Relaxed point defects in SrSnSe2 (P21/c)

Each is one defect in a periodic cell, named by the atoms that it adds and removes. Nearby atoms may have rearranged, and its site needn't be the most stable one. Unless it was free, the lattice is the bulk crystal's, which may come from another functional.

Sb in place of one Se atom (SbSe31Sn16Sr16, charge -1), relaxed in r2SCAN+rVV10:
64
Lattice="-1.0707 0 12.369 11.816 0 6.2124 -0.5354 12.2769 6.1845" pbc="T T T"
Sr -0.09 1.588 1.617
Sr -0.229 4.613 4.733
Se -0.019 1.526 4.773
Se 6.287 1.497 4.764
Sn 2.755 1.559 4.926
Se 2.818 4.351 5.304
Se 2.295 7.876 7.072
Sn 2.344 10.804 7.53
Sr 5.338 7.65 7.635
Sr -0.43 1.537 7.833
Sr 5.59 1.54 7.782
Se 5.942 4.628 7.832
Se -0.225 4.639 7.858
Sn 2.518 4.634 8.009
Sn 8.674 4.572 8.022
Se 8.658 1.805 8.358
Se 2.571 1.856 8.398
Se 2.002 10.443 10.223
Se 8.192 10.478 10.25
Sn 2.054 7.7 10.541
Sn 8.233 7.711 10.573
Se 4.797 7.647 10.703
Se 10.96 7.658 10.741
Sr 5.058 10.756 10.727
Se -0.491 1.519 10.946
Se 5.666 1.502 10.923
Sr -0.777 4.611 10.917
Sr 5.368 4.587 10.897
Sn 8.409 1.578 11.081
Sn 2.253 1.615 11.151
Se 8.462 4.348 11.475
Se 2.279 4.389 11.465
Se 1.729 7.992 13.249
Se 7.916 7.938 13.3
Sn 7.964 10.703 13.709
Sn 1.788 10.758 13.683
Sr 4.773 7.637 13.821
Se 4.536 10.751 13.804
Se 10.706 10.777 13.844
Sr 11.022 7.679 13.863
Sr 5.315 1.477 14.006
Se 5.461 4.607 14.023
Se -0.805 4.672 14.035
Sn 1.964 4.501 14.198
Sn 8.177 4.599 14.203
Sb 2.084 1.607 14.455
Se 8.308 1.834 14.564
Se 1.472 10.454 16.401
Se 7.647 10.47 16.431
Sn 1.522 7.664 16.736
Sn 7.701 7.706 16.754
Se 4.265 7.634 16.882
Se 10.43 7.661 16.921
Sr 4.521 10.735 16.922
Sr 10.726 10.758 16.966
Sr 4.822 4.573 17.059
Sn 7.932 1.586 17.285
Se 7.919 4.352 17.664
Se 7.392 7.942 19.483
Sn 7.43 10.702 19.897
Se 4.036 10.719 19.982
Se 10.171 10.774 20.028
Sr 10.476 7.694 20.054
Sr 10.205 10.751 23.152

Sb in place of one Se atom (SbSe31Sn16Sr16, charge +1, atomic moments summing to 1.2 μB), relaxed in r2SCAN+rVV10:
64
Lattice="-1.0707 0 12.369 11.816 0 6.2124 -0.5354 12.2769 6.1845" pbc="T T T"
Sr -0.133 1.561 1.552
Se -0.036 1.528 4.729
Sr -0.303 4.628 4.657
Se 6.251 1.487 4.785
Sn 2.636 1.661 4.872
Se 2.805 4.369 5.133
Se 2.282 7.962 7.195
Sr 5.375 7.648 7.706
Sn 2.408 10.726 7.674
Sr -0.49 1.539 7.786
Sr 5.681 1.507 7.84
Se -0.204 4.634 7.775
Sn 2.498 4.588 7.891
Se 5.913 4.609 7.864
Sn 8.63 4.6 8.049
Se 2.575 1.74 8.203
Se 8.691 1.839 8.409
Se 8.2 10.476 10.216
Se 2.03 10.507 10.378
Sn 8.245 7.716 10.548
Sn 2.067 7.721 10.634
Se 10.974 7.663 10.711
Sr -0.852 4.608 10.812
Se 4.786 7.63 10.769
Sr 5.123 10.716 10.802
Se -0.479 1.516 10.9
Sr 5.408 4.593 10.938
Se 5.638 1.497 10.951
Sn 2.211 1.63 11.041
Sn 8.377 1.575 11.112
Se 2.261 4.385 11.277
Se 8.452 4.34 11.517
Se 7.927 7.96 13.267
Se 1.772 7.822 13.419
Sn 7.983 10.711 13.692
Sr 10.979 7.679 13.832
Sn 1.808 10.671 13.803
Se 10.723 10.774 13.82
Se -0.818 4.661 13.95
Sr 4.862 7.652 13.891
Se 4.519 10.741 13.859
Sr 5.439 1.431 14.034
Sn 1.86 4.577 13.963
Se 5.419 4.582 14.055
Sn 8.144 4.635 14.224
Sb 2.171 1.617 14.354
Se 8.34 1.886 14.637
Se 7.656 10.467 16.401
Se 1.485 10.524 16.523
Sn 7.713 7.711 16.738
Sn 1.53 7.751 16.823
Se 4.248 7.624 16.946
Se 10.446 7.659 16.897
Sr 10.706 10.743 16.936
Sr 4.576 10.712 16.981
Sr 4.873 4.575 17.109
Sn 7.897 1.588 17.33
Se 7.916 4.348 17.712
Se 7.383 7.963 19.455
Sn 7.456 10.711 19.876
Sr 10.438 7.699 20.013
Se 4.039 10.712 20.047
Se 10.183 10.781 20
Sr 10.174 10.752 23.118

Sb in place of one Se atom (SbSe31Sn16Sr16, atomic moments summing to 0.6 μB), loosely relaxed in r2SCAN+rVV10:
64
Lattice="-1.0707 0 12.369 11.816 0 6.2124 -0.5354 12.2769 6.1845" pbc="T T T"
Sr -0.106 1.576 1.6
Sr -0.261 4.637 4.7
Se -0.054 1.53 4.765
Se 6.264 1.505 4.759
Sn 2.645 1.589 4.88
Se 2.807 4.328 5.239
Se 2.31 7.854 7.12
Sn 2.375 10.76 7.584
Sr 5.371 7.657 7.661
Sr -0.445 1.537 7.834
Sr 5.64 1.536 7.807
Se -0.222 4.636 7.824
Se 5.928 4.629 7.837
Sn 2.498 4.657 7.943
Sn 8.662 4.593 8.014
Se 2.583 1.79 8.32
Se 8.677 1.823 8.362
Se 8.194 10.489 10.248
Se 2.014 10.512 10.274
Sn 8.234 7.725 10.577
Sn 2.056 7.762 10.582
Se 4.791 7.656 10.724
Se 10.964 7.671 10.737
Sr 5.087 10.75 10.75
Se -0.481 1.526 10.943
Se 5.647 1.511 10.929
Sr -0.815 4.619 10.873
Sr 5.401 4.608 10.908
Sn 8.39 1.585 11.077
Sn 2.231 1.69 11.082
Se 2.28 4.42 11.365
Se 8.464 4.353 11.478
Se 7.923 7.948 13.302
Se 1.738 7.972 13.298
Sn 7.972 10.709 13.713
Sr 4.799 7.65 13.843
Sn 1.793 10.743 13.755
Se 4.532 10.761 13.821
Se 10.715 10.782 13.842
Sr 11.014 7.685 13.858
Sr 5.4 1.454 14.005
Se 5.451 4.598 14.026
Se -0.79 4.655 13.997
Sn 1.955 4.491 14.101
Sn 8.169 4.618 14.198
Sb 2.157 1.548 14.379
Se 8.339 1.858 14.589
Se 7.652 10.481 16.432
Se 1.475 10.507 16.483
Sn 1.521 7.712 16.769
Sn 7.704 7.718 16.755
Se 4.257 7.634 16.904
Se 10.435 7.663 16.918
Sr 4.547 10.727 16.938
Sr 10.714 10.746 16.963
Sr 4.842 4.584 17.07
Sn 7.908 1.599 17.297
Se 7.911 4.363 17.667
Se 7.4 7.95 19.483
Sn 7.447 10.705 19.9
Sr 10.472 7.693 20.048
Se 4.036 10.715 19.997
Se 10.178 10.779 20.028
Sr 10.187 10.757 23.148

Sb in place of one Se atom (SbSe31Sn16Sr16, charge +3), relaxed in r2SCAN+rVV10:
64
Lattice="-1.0707 0 12.369 11.816 0 6.2124 -0.5354 12.2769 6.1845" pbc="T T T"
Se -0.07 1.493 4.642
Se 6.231 1.482 4.82
Sn 2.591 1.638 4.774
Se 2.718 4.368 4.94
Se 2.32 7.845 7.44
Se -0.223 4.624 7.629
Sn 2.428 4.856 7.631
Sr -0.555 1.541 7.693
Sr 11.681 1.496 7.72
Sr 5.479 7.689 7.822
Sn 2.382 10.657 7.769
Sr 5.663 1.487 7.885
Se 5.804 4.608 7.901
Sn 8.522 4.625 8.074
Se 2.513 1.392 8.234
Se 8.675 1.86 8.415
Se 8.222 10.5 10.187
Sn 8.301 7.734 10.511
Se 2.075 10.587 10.498
Sr 11.401 4.589 10.743
Se 11.036 7.646 10.662
Sn 2.141 7.761 10.666
Se -0.491 1.473 10.858
Se 2.153 4.371 10.906
Se 4.82 7.635 10.868
Sr 5.182 10.703 10.925
Se 5.531 1.494 10.995
Sn 2.135 1.608 11.04
Sr 5.355 4.585 10.986
Sn 8.307 1.599 11.09
Se 8.377 4.359 11.536
Se 7.956 7.99 13.217
Sn 1.632 4.616 13.501
Se 1.881 7.254 13.646
Sn 8.041 10.731 13.696
Se -0.945 4.599 13.772
Sr 10.968 7.646 13.773
Se 10.797 10.738 13.807
Sr 4.971 7.631 14.015
Se 4.588 10.71 13.993
Sr 5.582 1.405 14.095
Se 5.346 4.561 14.081
Sn 1.907 10.9 14.054
Sb 2.338 1.897 14.219
Sn 8.042 4.758 14.215
Se 8.405 2.053 14.762
Se 7.726 10.5 16.395
Sn 7.785 7.737 16.721
Sr 10.735 4.528 16.819
Se 1.541 10.652 16.77
Se 10.524 7.62 16.857
Sn 1.596 7.814 16.937
Sr 10.748 10.704 16.912
Sr 4.786 4.562 17.135
Se 4.285 7.641 17.07
Sr 4.68 10.699 17.117
Sn 7.854 1.664 17.415
Se 7.791 4.417 17.757
Se 7.441 7.995 19.431
Sn 7.539 10.712 19.869
Sr 10.488 7.682 19.965
Se 10.256 10.775 19.985
Se 3.984 10.754 20.173
Sr 10.173 10.725 23.095

Sb in place of one Se atom (SbSe31Sn16Sr16, charge +2, atomic moments summing to 0.6 μB), relaxed in r2SCAN+rVV10:
64
Lattice="-1.0707 0 12.369 11.816 0 6.2124 -0.5354 12.2769 6.1845" pbc="T T T"
Sr -0.098 1.519 1.532
Sr -0.376 4.592 4.573
Se -0.035 1.507 4.668
Se 6.233 1.471 4.828
Sn 2.642 1.656 4.835
Se 2.737 4.401 5.024
Se 2.304 7.836 7.395
Sr -0.54 1.546 7.719
Se -0.216 4.638 7.679
Sn 2.465 4.754 7.731
Sr 5.446 7.683 7.778
Sn 2.356 10.632 7.752
Sr 5.688 1.49 7.883
Se 5.85 4.606 7.901
Sn 8.567 4.616 8.08
Se 2.54 1.531 8.174
Se 8.702 1.856 8.427
Se 8.216 10.488 10.181
Sn 8.282 7.725 10.5
Se 2.058 10.535 10.49
Sn 2.13 7.729 10.625
Se 11.017 7.65 10.661
Se 4.814 7.629 10.832
Se -0.489 1.486 10.87
Sr 5.156 10.707 10.888
Sn 2.188 1.544 11.027
Se 5.611 1.492 10.983
Se 2.174 4.364 11.021
Sr 5.372 4.578 10.982
Sn 8.359 1.581 11.118
Se 8.404 4.348 11.546
Se 7.94 7.984 13.209
Sn 1.643 4.651 13.579
Se 1.865 7.299 13.658
Sn 8.018 10.735 13.673
Se -0.95 4.633 13.823
Sr 10.957 7.668 13.781
Se 10.757 10.76 13.804
Sr 4.953 7.643 13.986
Se 4.549 10.729 13.952
Sn 1.862 10.973 13.957
Sr 5.508 1.432 14.083
Se 5.377 4.585 14.08
Sn 8.078 4.713 14.236
Sb 2.266 1.977 14.329
Se 8.377 1.991 14.735
Se 7.69 10.483 16.379
Se 1.522 10.565 16.646
Sn 7.768 7.729 16.71
Sr 10.79 4.548 16.882
Se 10.505 7.636 16.865
Sn 1.588 7.747 16.866
Sr 10.731 10.724 16.911
Se 4.289 7.624 17.035
Sr 4.807 4.55 17.134
Sr 4.635 10.698 17.078
Sn 7.862 1.619 17.408
Se 7.821 4.381 17.751
Se 7.421 8.002 19.42
Sn 7.493 10.736 19.853
Sr 10.462 7.696 19.962
Se 10.214 10.778 19.979
Se 3.983 10.756 20.137
Sr 10.175 10.739 23.097
